Relaxed structures: amorphous Si34N29C28H9 at 2.686 g/cm³

A learned potential made each cell by melting and quenching, and DFT then relaxed it at 0 K.

A cell of the glass, at a fixed density (C31H10N32Si37), relaxed in r2SCAN+rVV10:
110
Lattice="10.4949 0 0 0 10.4949 0 0 0 10.4949" pbc="T T T"
N 6.75 2.842 0.041
N 4.102 2.088 0.068
N 1.411 3.552 0.231
C 1.388 8.576 0.298
N 6.33 0.009 0.646
Si 9.257 8.662 0.839
Si 5.511 1.507 0.942
N 9.168 4.198 1.042
Si 2.151 4.945 0.955
C 4.625 7.119 1.042
N 1.724 1.183 1.377
Si 5.104 5.372 1.397
N 7.733 7.919 1.408
Si 7.481 3.672 1.518
H 9.62 1.322 1.565
Si 1.398 10.02 1.67
C 4.864 8.272 1.77
Si 6.559 9.159 1.815
N 6.738 5.194 1.921
N 0.937 5.864 1.851
Si 1.303 7.572 2.022
C 10.123 9.859 1.982
C 3.531 4.585 2.196
Si 10.046 4.971 2.388
C 9.732 0.769 2.53
C 5.451 2.196 2.526
C 10.218 8.367 2.509
Si 7.502 6.613 2.553
C 3.949 9.052 2.633
H 4.201 10.136 2.608
Si 0.89 1.897 2.889
C 2.459 8.827 2.861
C 6.916 2.542 2.999
H 3.246 5.26 3.025
Si 3.903 2.939 3.236
Si 7.971 0.992 3.279
N 7.097 9.919 3.271
C 10.425 3.5 3.418
N 8.997 6.049 3.548
H 6.62 7.139 3.626
H 4.471 8.758 3.575
N 2.381 1.946 3.882
Si 9.896 7.752 4.126
C 9.785 3.469 4.632
Si 6.412 3.158 4.808
C 4.632 3.476 4.773
H 1.723 4.349 4.811
Si 2.107 8.672 4.754
H 4.583 0.022 4.924
N 0.905 7.385 4.89
Si 7.589 9.638 4.936
C 8.06 0.92 5.124
Si 8.761 4.964 5.143
N 9.163 8.888 5.206
N 1.392 10.154 5.357
C 9.427 1.148 5.55
Si 2.127 1.308 5.533
C 10.076 2.334 5.573
N 7.138 4.645 5.594
N 3.531 8.219 5.702
C 4.223 4.215 5.841
C 1.807 4.734 5.828
C 7.01 1.737 5.857
N 6.449 9.002 6.048
Si 4.725 9.489 5.977
Si 10.263 10.095 6.003
C 3.225 5.188 6.096
Si 0.81 6.241 6.184
N 9.618 5.768 6.397
C 0.786 2.313 6.463
Si 3.49 6.819 6.839
C 1.372 3.672 6.887
C 6.964 1.433 7.133
C 4.853 3.924 7.133
Si 6.298 5.05 7.177
C 5.566 6.771 7.376
H 2.232 3.51 7.54
H 0.632 4.129 7.545
N 1.634 6.93 7.539
Si 6.892 8.069 7.527
N 4.198 10.203 7.516
Si 3.404 1.329 7.605
N 10.26 10.236 7.758
C 4.578 2.858 7.97
Si 9.002 5.886 8.043
N 8.554 7.644 8.047
Si 0.364 1.429 8.158
C 7.235 1.235 8.405
C 7.632 4.637 8.444
N 4.379 7.247 8.409
Si 4.626 9.064 8.704
Si 9.612 8.975 8.776
N 2.002 1.406 8.865
N 6.285 9.003 8.857
Si 7.967 2.794 9.053
N 10.269 5.39 9.144
Si 1.055 6.565 9.134
N 9.729 2.525 9.192
H 7.224 5.094 9.364
Si 7.131 10.284 9.605
Si 5.029 3.281 9.689
N 2.386 5.976 10.04
Si 4.033 6.378 9.956
C 0.206 8.065 9.987
N 3.614 9.483 10.012
N 8.665 9.719 9.979
Si 10.29 3.909 10.115
N 4.903 4.903 10.192
C 2.553 9.007 10.316
Si 2.337 2.02 10.481

A cell of the glass, at a fixed density (C30H9N31Si37), relaxed in r2SCAN+rVV10:
107
Lattice="10.4441 0 0 0 10.4441 0 0 0 10.4441" pbc="T T T"
N 7.028 7.039 0.148
C 1.886 5.531 0.176
Si 0.305 9.852 0.234
C 0.98 4.403 0.332
N 0.155 8.072 0.307
Si 7.689 0.801 0.381
N 9.464 0.594 0.532
Si 6.174 3.563 0.872
N 4.377 3.805 0.914
C 3.117 8.474 0.852
N 7.062 9.717 0.927
H 4.379 1.773 0.996
Si 4.033 7.055 0.992
C 4.031 0.761 1.127
Si 9.799 2.356 1.084
H 2.033 5.984 1.146
N 6.94 2.042 1.426
C 0.434 3.869 1.461
N 9.031 6.201 1.812
Si 7.351 6.432 1.777
N 1.101 10.157 1.779
Si 10.063 7.606 1.911
C 6.469 4.868 2.185
C 3.686 0.426 2.426
Si 4.561 4.731 2.381
Si 2.591 9.386 2.357
N 3.672 6.178 2.469
Si 10.228 5.185 2.561
Si 7.392 9.255 2.588
N 9.478 1.804 2.689
N 0.789 6.608 2.749
Si 10.242 0.182 2.835
N 6.811 7.648 2.957
C 9.24 9.028 2.988
Si 6.488 1.693 3.104
C 3.764 1.474 3.405
C 4.793 2.402 3.453
Si 2.29 6.64 3.544
N 6.71 0.053 3.645
N 2.623 8.351 3.822
C 4.652 3.824 3.968
Si 6.467 4.366 3.957
N 9.69 4.441 3.986
Si 9.301 2.764 4.086
N 7.39 2.815 4.371
C 9.393 8.556 4.449
Si 7.168 7.225 4.64
N 1.961 5.343 4.767
C 8.971 7.282 4.883
Si 0.403 0.466 5.041
N 6.671 5.62 5.067
Si 3.271 1.214 5.173
Si 3.386 4.411 5.272
Si 6.098 10.099 5.271
C 10.105 1.99 5.436
Si 0.181 5.051 5.351
Si 3.055 9.101 5.359
N 4.396 10.274 5.429
N 2.012 0.1 5.516
C 9.79 9.415 5.48
N 6.416 8.427 5.713
N 3.245 2.766 5.995
C 9.69 6.592 5.99
Si 7.147 2.471 6.197
N 4.161 5.649 6.336
H 0.055 7.266 6.338
N 6.752 0.798 6.457
Si 5.867 5.239 6.562
Si 10.086 3.197 6.682
N 5.83 3.493 6.777
C 10.19 9.424 6.759
Si 3.607 7.264 7.012
N 8.359 3.169 7.265
Si 4.311 2.838 7.369
Si 5.911 7.946 7.36
H 1.37 7.867 7.518
Si 8.833 6.524 7.708
C 6.792 6.29 7.803
C 0.209 9.826 7.887
C 0.879 3.219 7.99
H 2.939 9.652 8.045
Si 6.222 0.417 8.13
H 8.823 7.938 8.078
C 4.577 1.249 8.248
C 2.086 3.616 8.181
C 2.099 7.66 8.319
C 3.334 3.915 8.515
N 6.314 9.158 8.561
C 2.404 9.094 8.828
Si 7.75 2.978 8.923
N 10.045 5.844 8.859
C 1.023 9.862 8.955
C 3.667 1.107 9.227
N 7.191 1.321 9.234
H 2.826 1.795 9.3
H 9.681 2.066 9.285
Si 10.435 4.197 9.28
Si 6.292 5.865 9.54
Si 0.915 6.868 9.618
H 8.611 8.937 9.575
C 9.275 2.929 9.839
N 6.683 4.139 9.751
Si 7.244 8.655 10.002
Si 3.562 4.733 10.094
N 4.628 6.127 10.087
C 3.161 9.334 10.134
C 3.68 0.142 10.323

A cell of the glass, at a fixed density (C29H10N30Si35), relaxed in r2SCAN+rVV10:
104
Lattice="10.2884 0 0 0 10.2884 0 0 0 10.2884" pbc="T T T"
C 5.58 8.75 0.004
Si 8.821 4.782 0.11
N 8.348 1.512 0.265
Si 4.689 7.248 0.491
Si 4.275 2.088 0.626
N 5.697 5.903 0.631
C 5.12 9.784 0.602
C 8.701 7.946 0.688
N 1.988 8.691 0.741
N 5.863 2.673 0.902
C 2.598 4.27 1.05
C 8.435 6.452 1.033
Si 0.589 9.714 0.971
C 4.484 0.429 1.268
N 2.915 2.846 1.277
C 9.696 3.788 1.461
Si 0.582 5.488 1.543
Si 9.275 1.993 1.642
N 0.463 1.031 1.807
Si 6.836 6.014 1.898
C 9.443 8.594 1.858
N 4.204 7.623 2.088
Si 2.581 8.051 2.244
H 8.782 9.39 2.236
C 2.241 4.98 2.286
C 9.324 6.19 2.287
Si 1.862 1.87 2.445
Si 6.477 2.837 2.526
N 7.062 4.468 2.689
C 1.821 6.429 2.687
N 7.969 1.955 2.944
Si 8.806 4.49 2.895
C 9.49 7.438 3.038
Si 4.589 0.607 3.116
N 6.659 7.192 3.139
C 2.756 0.549 3.506
Si 5.151 7.899 3.477
C 2.186 9.427 3.466
N 5.216 2.209 3.598
Si 2.011 3.843 3.644
N 5.517 9.609 3.735
Si 0.787 7.161 4.051
Si 8.034 7.561 4.15
C 1.075 9.001 4.14
H 2.545 0.934 4.517
N 3.389 4.131 4.616
C 9.605 4.082 4.631
N 8.237 9.205 4.632
Si 8.234 1.892 4.705
C 0.637 4.219 4.747
N 9.786 1.206 4.882
Si 4.649 3.027 5.029
H 3.255 7.486 4.976
Si 6.661 9.814 5.022
Si 9.886 9.8 5.045
C 4.327 7.227 5.059
C 8.42 3.658 5.237
H 0.1 1.719 5.522
N 7.79 6.521 5.547
Si 4.102 5.406 5.589
N 6.977 1.115 5.651
N 5.563 4.39 5.674
N 0.931 6.631 5.728
Si 7.209 4.848 5.813
Si 1.365 5.012 6.3
C 4.812 7.968 6.282
C 5.804 8.876 6.357
C 4.053 2.156 6.62
C 10.141 9.27 6.744
C 3.07 1.336 7.012
N 2.986 5.327 6.985
Si 0.421 7.595 7.07
H 4.274 7.74 7.207
H 9.151 9.443 7.18
H 9.905 3.574 7.283
Si 7.996 6.279 7.287
Si 7.085 0.853 7.416
N 2.208 0.651 7.49
C 0.532 4.062 7.646
C 6.13 9.533 7.664
N 9.564 6.589 7.887
N 8.617 0.833 7.967
H 1.207 3.301 8.046
Si 4.905 2.852 8.084
Si 0.999 9.817 8.093
H 5.178 9.795 8.144
N 1.58 8.188 8.236
N 6.297 2.023 8.463
N 6.799 6.692 8.487
N 4.931 4.46 8.647
Si 3.438 5.316 8.683
Si 10.273 5.324 8.862
Si 6.82 8.378 8.996
H 3.968 2.168 9.345
Si 6.243 5.303 9.39
Si 8.917 0.254 9.476
N 3.657 6.904 9.46
N 0.338 10.279 9.619
N 7.452 4.139 9.657
Si 2.059 7.539 9.717
Si 7.075 2.495 9.934
C 8.332 8.763 9.929
C 2.313 4.782 10.056
C 1.25 5.894 10.103

A cell of the glass, at a fixed density (C30H9N31Si36), relaxed in r2SCAN+rVV10:
106
Lattice="10.3908 0 0 0 10.3908 0 0 0 10.3908" pbc="T T T"
Si 7.885 4.271 0.01
H 8.938 3.256 0.105
Si 3.77 7.916 0.149
N 2.009 8.103 0.145
N 3.546 3.411 0.214
Si 3.048 5.079 0.232
Si 2.174 2.199 0.391
N 4.283 6.317 0.686
C 7.98 8.724 0.723
Si 9.109 10.235 0.817
N 7.69 0.934 0.873
Si 5.079 3.189 0.966
N 4.538 9.169 1.068
C 1.314 4.943 1.189
Si 10.135 6.062 1.309
C 8.289 5.481 1.457
N 5.008 1.615 1.772
Si 5.471 6.089 1.995
C 7.398 6.254 2.156
C 2.009 2.163 2.274
H 7.425 3.341 2.31
N 5.261 4.379 2.254
Si 6.681 1.168 2.365
H 3.341 5.469 2.572
Si 7.866 8.925 2.607
Si 1.265 3.898 2.697
C 0.24 7.191 2.698
C 9.671 9.723 2.675
Si 4.721 9.183 2.789
H 1.245 6.788 2.903
C 0.344 8.629 2.851
Si 3.617 1.47 2.963
C 7.234 2.729 3.207
C 7.734 7.237 3.309
N 3.307 10.151 3.345
N 10.191 3.206 3.387
C 5.065 7.33 3.399
C 6.425 9.962 3.355
Si 0.736 1.759 3.601
C 3.123 5.652 3.605
C 10.207 0.255 3.832
Si 5.628 3.537 3.765
Si 1.576 9.596 3.872
C 2.143 4.721 4.144
N 4.232 2.567 4.215
Si 8.678 3.287 4.249
Si 9.448 6.524 4.162
C 3.886 6.716 4.153
C 6.398 7.356 4.269
N 8.526 5.029 4.626
H 1.449 5.166 4.881
N 1.719 1.901 5.083
Si 2.889 3.221 5.169
N 5.92 4.497 5.184
Si 7.022 5.823 5.184
Si 6.612 9.202 5.198
C 3.493 6.974 5.407
Si 9.337 0.376 5.544
N 8.524 1.989 5.582
N 10.147 7.253 5.632
N 1.787 9.372 5.573
N 8.268 9.349 5.809
Si 1.806 0.61 6.314
Si 1.227 7.969 6.412
H 10.333 3.28 6.54
C 2.796 6.853 6.479
N 3.505 3.994 6.612
N 7.453 6.71 6.603
Si 8.799 7.817 6.6
Si 5.23 3.944 6.67
N 5.635 9.791 6.652
N 0.074 0.498 6.921
N 5.84 2.334 6.959
Si 7.603 2.375 7.004
Si 4.821 0.939 7.149
N 3.199 0.979 7.151
H 7.823 3.821 7.239
C 0.331 3.583 7.504
H 0.743 4.588 7.564
Si 3.519 5.498 7.561
N 5.288 5.343 7.76
Si 6.737 6.287 8.118
C 0.697 8.128 8.202
C 9.548 7.687 8.323
Si 5.551 9.211 8.313
Si 9.866 1.111 8.441
N 8.107 1.439 8.419
C 0.324 2.762 8.57
C 8.114 5.502 9.025
N 2.713 5.765 9.048
C 9.283 6.222 8.976
C 6.635 7.934 9.012
H 9.072 8.389 9.002
N 4.036 8.828 9.044
N 5.525 0.52 9.153
Si 1.45 6.926 9.352
Si 1.377 9.561 9.693
Si 6.967 1.518 9.769
C 0.867 3.21 9.838
C 0.031 5.823 9.831
N 10.224 0.085 9.876
N 2.542 0.551 10.14
C 7.275 8.281 10.12
Si 4.16 10.276 10.135
N 6.454 3.164 10.278
C 0.658 4.47 10.302

A cell of the glass, at a fixed density (C29H10N30Si36), relaxed in r2SCAN+rVV10:
105
Lattice="10.3428 0 0 0 10.3428 0 0 0 10.3428" pbc="T T T"
N 7.653 2.28 0.054
Si 3.589 4.485 0.131
Si 8.271 9.495 0.114
Si 5.949 2.561 0.178
N 5.361 4.196 0.223
C 2.679 0.44 0.408
C 10.024 7.24 0.536
C 3.219 6.248 0.708
N 5.966 7.066 0.73
N 4.987 9.823 0.681
Si 9.043 1.717 0.995
N 2.377 3.574 1.001
N 10.299 2.898 1.259
H 2.369 6.067 1.382
Si 5.911 8.637 1.501
Si 4.126 0.659 1.569
N 5.11 2.109 1.616
N 7.426 9.405 1.662
Si 4.681 6.43 1.823
C 10.114 7.51 1.878
H 7.717 4.827 1.991
Si 1.282 3.283 2.345
N 8.953 0.955 2.623
Si 5.461 3.514 2.63
N 4.312 4.843 2.63
H 1.748 8.968 2.554
C 7.092 4.484 2.823
N 5.024 7.927 2.842
H 9.954 5.514 2.982
C 0.628 7.279 3.114
H 2.766 7.667 3.056
C 9.673 8.016 3.072
N 3.773 0.081 3.187
Si 7.952 9.919 3.205
N 1.365 1.766 3.319
C 1.839 8.191 3.32
H 7.207 2.263 3.657
C 1.405 4.589 3.735
C 0.385 5.872 3.678
Si 10.116 1.28 3.79
Si 3.307 4.463 4.047
Si 4.529 9.05 4.043
Si 2.831 1.204 4.106
H 9.566 2.975 4.075
C 7.183 5.008 4.076
C 8.662 8.338 4.082
C 6.401 1.749 4.188
C 6.662 0.418 4.282
C 5.294 2.746 4.405
C 3.754 2.678 4.794
Si 0.098 3.986 4.988
Si 8.055 6.414 4.993
N 4.374 5.292 5.149
C 9.959 5.763 5.149
Si 2.008 8.923 5.088
C 5.842 9.86 5.064
N 9.703 0.413 5.228
Si 5.871 4.299 5.26
N 2.255 0.277 5.425
N 3.61 8.26 5.534
Si 9.548 8.987 5.578
N 0.739 8.246 5.937
Si 3.788 6.511 6.099
C 3.304 2.772 6.418
C 0.267 2.856 6.378
C 6.013 9.606 6.386
Si 0.683 6.598 6.504
Si 1.818 1.484 6.616
N 2.278 5.904 6.64
Si 9.639 1.327 6.748
C 6.107 4.142 7.118
Si 6.487 6.016 7.124
Si 4.646 8.653 7.106
N 8.702 8.663 7.054
N 4.978 6.957 7.241
Si 2.449 4.277 7.337
N 7.383 3.534 7.481
Si 7.473 9.776 7.536
N 0.64 0.713 7.642
N 8.226 0.985 7.64
C 0.776 3.57 7.572
Si 4.623 3.075 7.825
N 0.092 6.625 8.108
Si 8.928 7.391 8.27
N 7.448 6.465 8.429
Si 7.344 2.219 8.485
N 4.01 9.466 8.47
C 0.294 3.418 8.818
N 3.416 4.078 8.755
C 5.515 1.756 8.889
H 9.606 3.044 8.901
H 3.386 6.906 9.025
Si 0.517 0.135 9.247
N 1.197 8.952 9.193
C 6.874 9.287 9.199
Si 5.328 10.253 9.348
Si 0.954 7.286 9.554
Si 7.056 7.392 9.802
Si 2.825 9.08 9.765
C 2.813 7.165 9.926
H 5.863 4.846 9.958
C 1.714 1.153 10.148
C 8.868 7.828 10.102
N 9.482 0.369 10.299
Si 1.171 2.901 10.32

A cell of the glass, at a fixed density (C30H9N31Si36), relaxed in r2SCAN+rVV10:
106
Lattice="10.3908 0 0 0 10.3908 0 0 0 10.3908" pbc="T T T"
C 6.153 5.834 0.336
N 4.591 1.085 0.496
H 5.626 8.634 0.515
N 3.896 3.777 0.556
Si 5.302 2.671 0.732
Si 2.247 3.157 0.72
N 1.066 4.384 0.929
Si 1.194 8.443 0.921
H 1.942 7.179 1.073
N 8.447 4.249 1.275
Si 9.943 5.176 1.373
C 2.163 9.981 1.393
H 8.082 1.217 1.524
C 9.343 9.924 1.556
Si 3.425 0.787 1.791
N 2.344 2.148 2.041
Si 6.41 6.324 1.98
C 8.705 0.561 2.121
N 6.203 2.472 2.245
H 7.138 8.721 2.276
C 10.206 8.917 2.329
H 4.838 8.508 2.525
Si 7.443 3.648 2.638
N 10.081 6.105 2.839
C 7.203 7.768 2.811
Si 1.243 9.959 3.131
H 8.745 0.769 3.19
Si 9.13 7.57 3.244
C 6.597 5.096 3.32
N 4.161 0.732 3.364
C 4.267 5.865 3.534
Si 1.778 2.626 3.604
C 4.927 8.483 3.616
Si 5.275 1.982 3.719
C 5.198 4.808 3.718
C 2.914 5.237 3.655
Si 1.092 5.546 3.803
N 0.542 3.852 3.854
C 4.546 3.616 4.003
C 3.144 3.868 3.992
N 8.142 3.069 4.133
H 7.226 5.498 4.124
C 6.226 7.865 4.074
N 1.095 1.046 4.166
C 4.775 7.138 4.193
N 2.304 9.056 4.211
Si 3.915 9.744 4.367
Si 9.592 3.612 4.837
N 8.859 7.601 4.996
N 6.089 1.427 5.172
N 0.995 6.605 5.206
C 3.891 6.923 5.413
Si 2.23 7.773 5.402
Si 7.276 2.572 5.581
Si 7.277 7.971 5.636
Si 0.775 0.872 5.925
Si 9.881 6.65 6.028
N 4.353 9.845 6.067
C 9.942 2.238 6.175
C 9.307 4.916 6.185
C 8.665 1.672 6.314
Si 5.838 0.233 6.447
N 7.234 9.527 6.506
C 4.029 6.145 6.552
N 6.903 6.648 6.732
N 10.258 9.907 6.69
N 2.235 1.071 6.82
N 6.775 3.625 6.876
N 1.726 3.775 6.87
N 2.09 8.552 6.965
Si 8.644 0.018 7.087
Si 7.688 5.098 7.131
Si 0.046 3.816 7.172
Si 3.037 9.968 7.213
Si 2.945 4.911 7.339
Si 5.412 6.629 7.638
N 10.017 7.231 7.662
Si 2.525 2.473 7.844
Si 0.578 8.687 7.778
N 5.647 1.031 8.006
Si 5.723 2.837 8.095
C 4.055 3.565 8.073
N 8.068 5.386 8.791
C 8.803 0.595 8.943
N 10.365 3.842 8.891
N 3.266 10.218 8.893
N 2.407 5.428 9.009
C 9.639 1.579 9.138
Si 9.065 6.772 9.096
C 5.112 7.633 9.142
C 0.231 2.475 9.245
Si 4.866 0.131 9.418
C 1.653 2.083 9.548
Si 3.954 4.811 9.577
C 5.276 6.204 9.58
C 0.63 9.204 9.602
Si 0.919 5.082 9.744
N 8.339 8.205 9.669
H 7.322 8.283 9.655
H 7.272 2.222 9.8
C 6.527 3.031 9.774
C 5.4 8.771 9.839
Si 1.885 0.188 9.941
Si 9.239 9.594 10.105
Si 7.388 4.613 10.223
N 10.136 6.214 10.319
